Relaxed structures from a DFT study of interstitial N next to interstitial N in SiC (P63mc); 4H polytype

They can include metastable forms, forms that only their symmetry keeps from distorting, and reference structures, such as a clean host or a free molecule. Many lattices were held, and may come from another functional. Learned potentials proposed many of the starting structures, and made any amorphous part.

A supercell with the defect (80 C, 2 N and 80 Si atoms, charge +1, net moment 1 μB), relaxed in HSE06:
162
Lattice="-6.1558 10.6622 0 7.6948 -2.6655 -10.0772 -12.3116 -5.3311 0" pbc="T T T"
Si -0.008 -5.334 -10.075
Si -1.544 -2.661 -10.072
Si 1.516 -2.677 -10.069
Si -6.158 -0.004 -10.076
Si -3.083 -0.005 -10.075
Si 6.152 -0.018 -10.074
Si -4.628 2.656 -10.076
Si 1.543 7.931 -10.076
Si 4.54 -2.722 -9.968
Si -9.209 -0.048 -10.04
Si -0.014 5.274 -10.043
C -6.152 -5.336 -8.19
C -3.079 -5.329 -8.195
C -7.684 -2.672 -8.197
C -4.617 -2.666 -8.188
C -1.542 -2.657 -8.178
C 1.524 -2.665 -8.181
C -9.21 -0.007 -8.167
C -6.153 -0.002 -8.185
C -3.078 0.002 -8.181
C 0.001 0.015 -8.188
C 3.085 0.003 -8.196
C -10.76 2.654 -8.188
C -7.697 2.67 -8.193
C -4.621 2.664 -8.185
C -1.556 2.683 -8.208
C 1.562 2.684 -8.222
C -6.161 5.334 -8.185
C -3.103 5.338 -8.196
C -0.004 5.331 -8.18
C 4.584 -2.685 -8.122
Si -4.613 -6.225 -7.565
Si -6.153 -3.559 -7.56
Si -3.081 -3.552 -7.556
Si -0.011 -3.553 -7.551
Si -4.616 -0.889 -7.552
Si -1.543 -0.882 -7.554
Si 1.546 -0.885 -7.578
Si 4.615 -0.887 -7.551
Si -9.224 1.775 -7.551
Si -6.158 1.776 -7.558
Si -3.081 1.777 -7.56
Si 0.011 1.825 -7.635
Si 3.085 1.783 -7.573
Si -7.698 4.444 -7.56
Si -4.627 4.438 -7.556
Si -1.554 4.474 -7.59
Si 1.547 4.455 -7.567
Si 0 7.109 -7.55
Si -7.682 -0.897 -7.55
Si -3.11 7.102 -7.526
C 0.024 1.892 -5.778
C -7.701 -6.205 -5.663
C -6.158 -3.552 -5.668
C -9.231 -3.534 -5.675
C -3.076 -3.547 -5.66
C -7.688 -0.885 -5.658
C -4.607 -0.884 -5.654
C 1.545 -0.868 -5.672
C -10.762 -0.839 -5.678
C -12.31 1.813 -5.664
C -9.225 1.796 -5.66
C -6.15 1.779 -5.661
C -7.694 4.448 -5.664
C -4.616 4.442 -5.659
C -10.773 4.453 -5.671
C -1.544 4.536 -5.727
C -6.161 7.109 -5.654
C -1.516 -0.866 -5.628
C -3.055 1.79 -5.65
C -3.104 7.129 -5.642
Si 0.035 0.121 -5.245
Si -1.517 2.78 -5.185
Si -9.228 -5.307 -5.051
Si -10.744 -2.599 -5.076
Si -12.303 0.049 -5.058
Si -3.085 5.352 -5.051
Si -6.157 -5.327 -5.045
Si -7.688 -2.657 -5.042
Si -4.621 -2.67 -5.044
Si -1.533 -2.673 -5.018
Si -9.219 0.028 -5.042
Si -6.152 0.003 -5.036
Si -3.067 0.006 -5.015
Si -10.766 2.685 -5.04
Si -7.685 2.674 -5.037
Si -4.607 2.663 -5.039
Si -9.235 5.331 -5.043
Si -6.154 5.327 -5.038
Si -4.64 8.012 -5.033
Si -1.55 8.014 -5.039
C 0.054 0.617 -3.409
C -1.377 2.877 -3.327
C -9.238 -5.315 -3.16
C -7.694 -2.662 -3.152
C -4.663 -2.73 -3.155
C -10.7 -2.528 -3.178
C -9.219 0.049 -3.153
C -12.282 0.101 -3.167
C -10.77 2.688 -3.152
C -12.33 5.315 -3.156
C -9.257 5.29 -3.154
C -3.047 5.312 -3.164
C -3.233 -0.145 -3.12
C -6.187 -0.01 -3.146
N -1.004 1.53 -3.102
C -4.58 2.625 -3.146
C -13.872 2.684 -3.149
C -7.678 2.671 -3.147
C -6.141 5.301 -3.147
C -7.747 7.864 -3.128
C -4.617 7.966 -3.143
N -0.4 -0.482 -2.698
Si -7.685 -4.438 -2.52
Si -10.634 -4.263 -2.534
Si -3.146 -1.915 -2.503
Si -6.166 -1.788 -2.52
Si -9.183 -1.706 -2.522
Si -12.217 -1.628 -2.539
Si -13.844 0.913 -2.523
Si -10.752 0.937 -2.522
Si -7.694 0.906 -2.518
Si -4.671 0.851 -2.495
Si -9.233 3.54 -2.52
Si -6.129 3.533 -2.519
Si -3.03 3.537 -2.549
Si -15.409 3.565 -2.506
Si -12.321 3.552 -2.519
Si -7.722 6.125 -2.516
Si -10.796 6.175 -2.523
Si -4.588 6.176 -2.524
Si -6.189 8.582 -2.395
Si -1.801 0.389 -2.182
C -10.796 -4.441 -0.659
C -12.317 -1.782 -0.648
C -9.233 -1.77 -0.624
C -6.165 -1.783 -0.626
C -13.848 0.887 -0.629
C -10.775 0.888 -0.623
C -7.701 0.887 -0.621
C -4.633 0.866 -0.599
C -15.399 3.549 -0.616
C -12.316 3.548 -0.622
C -9.238 3.54 -0.624
C -6.146 3.538 -0.626
C -3.059 3.525 -0.648
C -13.86 6.217 -0.625
C -10.788 6.205 -0.63
C -7.703 6.178 -0.623
C -4.594 6.19 -0.634
C -9.24 8.85 -0.603
C -6.15 8.768 -0.538
C -1.613 0.816 -0.45
Si -10.779 -2.661 -0.007
Si -12.315 0 -0.001
Si -7.696 2.66 -0.005
Si -4.611 2.652 -0.008
Si -15.4 5.327 -0.006
Si -9.253 5.314 -0.011
Si -6.142 5.316 -0.02
Si -3.061 5.308 -0.012
Si -10.8 7.976 0
